Relaxed crystal structures

SrBiSb (P21/m), relaxed in r2SCAN+rVV10:
{"group": "P2_1/m", "cell": {"a": 4.907, "b": 4.43, "c": 9.27, "beta": 103.54}, "sites": [["Sr", "2e", 0.0919, 0.25, 0.2028], ["Bi", "2e", 0.7058, 0.25, 0.4798], ["Sb", "2e", 0.4485, 0.25, 0.8895]]}

BaSrSb (I4/mmm), relaxed in r2SCAN+rVV10:
{"group": "I4/mmm", "cell": {"a": 5.139, "c": 18.291}, "sites": [["Sr", "4c", 0, 0.5, 0], ["Ba", "4e", 0, 0, 0.3229], ["Sb", "4e", 0, 0, 0.1299]]}

RaBaSb (I4/mmm), relaxed in r2SCAN+rVV10:
{"group": "I4/mmm", "cell": {"a": 5.286, "c": 19.186}, "sites": [["Ba", "4c", 0, 0.5, 0], ["Ra", "4e", 0, 0, 0.3205], ["Sb", "4e", 0, 0, 0.1309]]}

RaSrSb (I4/mmm), relaxed in PBEsol:
{"group": "I4/mmm", "cell": {"a": 5.152, "c": 18.456}, "sites": [["Sr", "4c", 0, 0.5, 0], ["Ra", "4e", 0, 0, 0.322], ["Sb", "4e", 0, 0, 0.1265]]}

RaSrSb (I4/mmm), relaxed in r2SCAN+rVV10:
{"group": "I4/mmm", "cell": {"a": 5.214, "c": 18.63}, "sites": [["Sr", "4c", 0, 0.5, 0], ["Ra", "4e", 0, 0, 0.323], ["Sb", "4e", 0, 0, 0.1268]]}

RaCaSb (I4/mmm), relaxed in PBEsol:
{"group": "I4/mmm", "cell": {"a": 5, "c": 18.191}, "sites": [["Ca", "4c", 0, 0.5, 0], ["Ra", "4e", 0, 0, 0.3246], ["Sb", "4e", 0, 0, 0.121]]}

RaSrSb (Pnma), relaxed in r2SCAN+rVV10:
{"group": "Pnma", "cell": {"a": 8.926, "b": 5.153, "c": 10.866}, "sites": [["Ra", "4c", 0.046, 0.25, 0.6732], ["Sr", "4c", 0.1298, 0.25, 0.0616], ["Sb", "4c", 0.2539, 0.25, 0.3684]]}

RaSrSb (P4/nmm), relaxed in r2SCAN+rVV10:
{"group": "P4/nmm", "origin": 2, "cell": {"a": 5.14, "c": 9.567}, "sites": [["Sr", "2a", 0.75, 0.25, 0], ["Ra", "2c", 0.25, 0.25, 0.6453], ["Sb", "2c", 0.25, 0.25, 0.2503]]}
